Relaxed structures: In0.5625Ga0.4375As0.3125P0.6875/In0.1875Ga0.8125As0.3125P0.6875 on In0.5625Ga0.4375As0.3125P0.6875(001)

Each layer is strained to the substrate's lattice, and an alloy is one quasirandom cell.

Bulk In0.5625Ga0.4375As0.3125P0.6875, strained in its (001) plane (5 As, 7 Ga, 9 In and 11 P atoms), relaxed in r2SCAN+rVV10:
32
Lattice="8.136 0 0 0 8.136 0 0 0 11.4954" pbc="T T T"
Ga 4.01 0.011 0.623
Ga 4.06 4.056 0.643
In 0.054 0.058 0.657
Ga 0.006 4.007 0.668
P 6.091 4.063 1.92
As 5.983 8.126 2.039
As 2.046 3.983 2.064
As 2.156 0.094 2.191
In 6.017 2.107 3.542
Ga 2.122 2.086 3.594
In 6.058 6.015 3.569
In 2.06 6.063 3.62
As 0.096 2.039 4.946
P 8.125 6.095 5.041
P 3.968 2.155 5.066
P 4.06 5.987 5.153
In 4.02 0.025 6.495
Ga 4.015 4.049 6.508
In 0.059 8.118 6.547
In 0.053 4.083 6.554
P 5.98 4.049 7.817
P 6.092 0.014 7.928
P 2.162 4.067 8.014
P 2.059 0.003 8.13
In 6.015 6.067 9.343
Ga 2.08 2.076 9.391
In 6.067 2.068 9.372
Ga 2.12 6.064 9.367
P 0.095 2.148 10.711
As 0.095 5.992 10.738
P 3.98 2.04 10.826
P 3.965 6.096 10.851

Bulk In0.1875Ga0.8125As0.3125P0.6875, strained in its (001) plane (5 As, 13 Ga, 3 In and 11 P atoms), relaxed in r2SCAN+rVV10:
32
Lattice="8.136 0 0 0 8.136 0 0 0 10.8469" pbc="T T T"
In 8.127 0.019 0.702
Ga 8.116 4.055 0.705
Ga 4.077 0.068 0.766
Ga 4.08 4.013 0.756
P 6.098 4.049 2.034
P 2.034 4.065 2.009
P 2.113 0.002 2.112
P 6.024 0.013 2.14
Ga 2.021 2.065 3.339
Ga 6.122 2.071 3.355
Ga 2.065 6.067 3.363
Ga 6.073 6.057 3.378
P 0 2.13 4.605
P 0.009 5.999 4.625
As 4.077 2.049 4.715
P 4.061 6.08 4.732
In 8.12 0.013 5.994
Ga 0.03 4.044 6.009
Ga 4.035 4.094 6.072
Ga 4.084 8.101 6.057
P 2.029 3.977 7.347
As 6.102 4.07 7.424
As 2.111 0.095 7.467
As 6.031 8.132 7.546
Ga 2.064 2.119 8.84
In 2.015 6.026 8.827
Ga 6.075 2.076 8.883
Ga 6.117 6.06 8.871
P 0.009 2.141 10.124
P 4.063 2.062 10.227
P 8.045 5.999 10.214
As 4.148 6.093 10.312

A superlattice of the two layers (15 As, 31 Ga, 17 In and 33 P atoms), relaxed in r2SCAN:
96
Lattice="8.136 0 0 0 8.136 0 0 0 33.5135" pbc="T T T"
In 0.022 0.007 0.645
Ga 8.105 4.068 0.604
Ga 4.053 8.093 0.618
Ga 4.103 4.117 0.669
P 6.114 4.096 1.95
As 2.028 4.011 2.01
As 2.156 0.076 2.144
As 5.989 8.109 2.075
Ga 2.117 2.091 3.539
In 6.03 2.116 3.538
In 6.073 6.019 3.618
In 2.056 6.063 3.611
As 0.112 2.041 4.935
P 3.959 2.161 5.039
P 0.009 6.098 5.068
P 4.048 5.987 5.16
In 4.016 0.035 6.489
Ga 4.012 4.044 6.507
In 0.061 4.074 6.561
In 0.067 8.13 6.555
P 5.98 4.045 7.821
P 6.091 0.019 7.928
P 2.167 4.06 8.025
P 2.064 0.009 8.139
In 6.019 6.068 9.348
Ga 2.084 2.076 9.407
In 6.067 2.067 9.384
Ga 2.125 6.063 9.372
P 0.099 2.153 10.726
As 0.103 5.981 10.75
P 3.979 2.034 10.844
P 3.965 6.098 10.863
Ga 4.003 0.009 12.149
Ga 4.06 4.054 12.147
In 0.063 0.054 12.151
Ga 0.019 4.003 12.196
P 6.081 4.054 13.423
As 6.001 8.124 13.535
As 2.074 3.972 13.603
As 2.136 0.091 13.721
In 6.017 2.099 15.043
Ga 2.133 2.073 15.15
In 6.057 6.012 15.056
In 2.074 6.06 15.157
As 0.073 2.136 16.483
P 8.109 5.984 16.545
P 4.004 2.047 16.621
P 4.092 6.092 16.677
Ga 0.01 4.1 17.949
Ga 4.056 4.065 17.934
In 8.129 8.096 17.93
Ga 4.065 0.004 17.958
P 6.086 4.069 19.222
P 2.048 4.083 19.252
P 2.118 8.115 19.338
P 6.01 8.127 19.34
Ga 6.11 2.073 20.538
Ga 2.027 2.06 20.551
Ga 2.069 6.068 20.614
Ga 6.062 6.053 20.604
P 8.126 2.127 21.804
As 4.081 2.046 21.931
P 0 5.998 21.855
P 4.063 6.077 21.976
In 8.11 0.019 23.22
Ga 0.021 4.036 23.23
Ga 4.034 4.086 23.305
Ga 4.086 8.104 23.286
P 2.021 3.973 24.575
As 2.106 0.099 24.692
As 6.1 4.065 24.66
As 6.027 8.134 24.782
Ga 2.057 2.12 26.076
Ga 6.07 2.074 26.123
In 2.012 6.027 26.057
Ga 6.112 6.06 26.109
P 0.004 2.141 27.364
P 4.056 2.064 27.469
P 8.043 6 27.452
As 4.142 6.094 27.556
In 8.128 0.02 28.793
Ga 8.108 4.054 28.795
Ga 4.069 0.072 28.86
Ga 4.079 4.013 28.854
P 6.1 4.048 30.142
P 2.023 4.065 30.099
P 2.108 0.009 30.218
P 6.022 0.021 30.226
Ga 2.008 2.08 31.449
Ga 6.123 2.063 31.469
Ga 2.054 6.06 31.459
Ga 6.076 6.075 31.472
P 8.133 2.124 32.742
P 0.007 6.018 32.733
As 4.067 2.061 32.823
P 4.056 6.079 32.811
